Relaxed structures: Mg0.1875Zn0.8125O/Mg0.375Zn0.625O on ZnO(0001)

Each layer is strained to the substrate's lattice, and an alloy is one quasirandom cell.

A superlattice of the two layers (Mg14O48Zn34), relaxed in r2SCAN:
96
Lattice="6.456 0 0 -3.228 5.5911 0 0 0 31.1497" pbc="T T T"
O -0.001 3.708 0.641
O 1.609 0.946 0.667
O 4.845 0.947 0.668
O 3.228 3.714 0.674
Mg 3.227 1.849 1.265
Mg -0.001 1.859 1.28
Zn -1.604 4.666 1.272
Zn 1.602 4.667 1.271
O -0.002 1.859 3.241
O 3.226 1.88 3.227
O -1.625 4.654 3.257
O 1.622 4.654 3.256
Zn 1.625 0.934 3.874
Zn 4.827 0.934 3.874
Zn -0.002 3.728 3.87
Mg 3.226 3.724 3.869
O 3.224 3.711 5.83
O 1.615 0.919 5.856
O 4.834 0.919 5.856
O -0.004 3.712 5.854
Zn -0.004 1.847 6.479
Zn 3.224 1.859 6.496
Zn -1.623 4.641 6.477
Zn 1.616 4.641 6.477
O -0.004 1.846 8.463
O 3.224 1.851 8.476
O -1.621 4.64 8.457
O 1.612 4.64 8.457
Zn 1.608 0.907 9.092
Zn 4.84 0.907 9.091
Zn -0.005 3.714 9.087
Zn 3.223 3.719 9.106
O 1.606 0.941 11.071
O 4.84 0.941 11.07
O -0.005 3.708 11.067
O 3.223 3.71 11.085
Mg 3.224 1.845 11.669
Mg -0.005 1.852 11.682
Zn -1.612 4.668 11.682
Zn 1.603 4.668 11.681
O -0.007 1.871 13.65
O 3.223 1.889 13.631
O -1.629 4.659 13.667
O 1.618 4.661 13.666
Zn 1.626 0.942 14.277
Zn 4.819 0.941 14.281
Zn -0.005 3.743 14.287
Mg 3.221 3.732 14.279
O 3.218 3.727 16.243
O 1.599 0.942 16.255
O 4.842 0.942 16.261
O -0.005 3.719 16.276
Mg -0.006 1.861 16.869
Zn 3.219 1.861 16.887
Zn -1.625 4.667 16.876
Zn 1.61 4.669 16.89
O -0.002 1.884 18.83
O 3.223 1.862 18.867
O -1.609 4.661 18.858
O 1.601 4.661 18.875
Zn 1.592 0.935 19.489
Zn 4.859 0.944 19.486
Mg -0.009 3.728 19.468
Zn 3.231 3.735 19.477
O 0.02 3.737 21.426
O 1.613 0.934 21.469
O 4.854 0.924 21.467
O 3.225 3.737 21.461
Zn -0.002 1.889 22.093
Zn 3.242 1.871 22.076
Zn -1.595 4.644 22.078
Mg 1.615 4.657 22.065
O 1.641 4.671 24.023
O 0.008 1.856 24.07
O 3.238 1.866 24.054
O -1.613 4.663 24.055
Mg 1.635 0.935 24.636
Mg 4.839 0.933 24.643
Mg 3.235 3.722 24.644
Zn 0.024 3.743 24.659
O 1.605 0.947 26.6
O 4.861 0.949 26.604
O 0.008 3.725 26.644
O 3.232 3.729 26.605
Mg 0.006 1.865 27.245
Zn 3.231 1.856 27.244
Zn -1.615 4.678 27.238
Zn 1.626 4.681 27.244
O 0.003 1.898 29.204
O 3.229 1.871 29.225
O -1.604 4.666 29.217
O 1.609 4.668 29.221
Zn 1.597 0.937 29.841
Zn 4.862 0.941 29.841
Mg 0.003 3.748 29.831
Zn 3.231 3.748 29.837

A superlattice of the two layers (Mg12O48Zn36), relaxed in r2SCAN:
96
Lattice="6.456 0 0 -3.228 5.5911 0 0 0 31.1497" pbc="T T T"
O 1.636 4.652 0.64
O 0.003 1.868 0.667
O 3.235 1.879 0.662
O -1.617 4.652 0.665
Zn 1.629 0.928 1.278
Zn 4.837 0.919 1.28
Zn 0.015 3.744 1.281
Mg 3.232 3.73 1.28
O 3.23 3.713 3.24
O 1.619 0.92 3.26
O 4.84 0.919 3.262
O 0.003 3.716 3.262
Zn 0.001 1.85 3.885
Zn 3.23 1.859 3.9
Zn -1.618 4.643 3.884
Zn 1.623 4.643 3.886
O -0.002 1.848 5.867
O 3.226 1.852 5.879
O -1.619 4.641 5.862
O 1.615 4.641 5.864
Zn 1.61 0.909 6.495
Zn 4.841 0.909 6.495
Zn -0.003 3.716 6.492
Zn 3.226 3.72 6.512
O 1.607 0.941 8.473
O 4.839 0.941 8.473
O -0.005 3.71 8.47
O 3.223 3.71 8.489
Mg 3.224 1.844 9.073
Mg -0.005 1.852 9.078
Zn -1.612 4.669 9.085
Zn 1.603 4.669 9.085
O -0.007 1.866 11.043
O 3.223 1.886 11.035
O -1.629 4.658 11.069
O 1.617 4.659 11.069
Zn 1.62 0.941 11.677
Zn 4.823 0.941 11.681
Zn -0.006 3.733 11.685
Mg 3.221 3.729 11.681
O 3.219 3.719 13.644
O 1.612 0.927 13.657
O 4.83 0.926 13.662
O -0.005 3.722 13.673
Zn -0.006 1.848 14.287
Zn 3.22 1.864 14.303
Zn -1.632 4.655 14.287
Zn 1.617 4.654 14.297
O -0.004 1.869 16.265
O 3.221 1.855 16.279
O -1.612 4.649 16.265
O 1.599 4.648 16.28
Zn 1.597 0.919 16.898
Zn 4.849 0.927 16.894
Mg -0.011 3.72 16.872
Zn 3.228 3.727 16.89
O 0.017 3.732 18.83
O 1.611 0.928 18.877
O 4.85 0.918 18.875
O 3.222 3.733 18.871
Zn -0.006 1.884 19.497
Zn 3.239 1.866 19.483
Zn -1.598 4.638 19.486
Mg 1.61 4.652 19.472
O 1.638 4.669 21.428
O 0.004 1.855 21.474
O 3.234 1.866 21.46
O -1.616 4.661 21.461
Mg 1.632 0.933 22.039
Mg 4.835 0.931 22.047
Mg 3.231 3.721 22.05
Zn 0.021 3.742 22.065
O 1.602 0.947 23.999
O 4.857 0.948 24.006
O 0.005 3.727 24.049
O 3.225 3.732 24.01
Mg 0.003 1.864 24.641
Zn 3.227 1.858 24.642
Zn -1.619 4.679 24.642
Zn 1.621 4.683 24.656
O 0 1.894 26.595
O 3.225 1.872 26.618
O -1.608 4.667 26.62
O 1.602 4.668 26.637
Zn 1.596 0.944 27.238
Zn 4.857 0.953 27.238
Mg -0.008 3.737 27.233
Zn 3.231 3.742 27.24
O 1.614 0.942 29.213
O 4.85 0.935 29.214
O 0.018 3.748 29.191
O 3.219 3.747 29.225
Zn -0.002 1.89 29.838
Zn 3.238 1.873 29.83
Zn -1.599 4.659 29.833
Mg 1.611 4.676 29.828
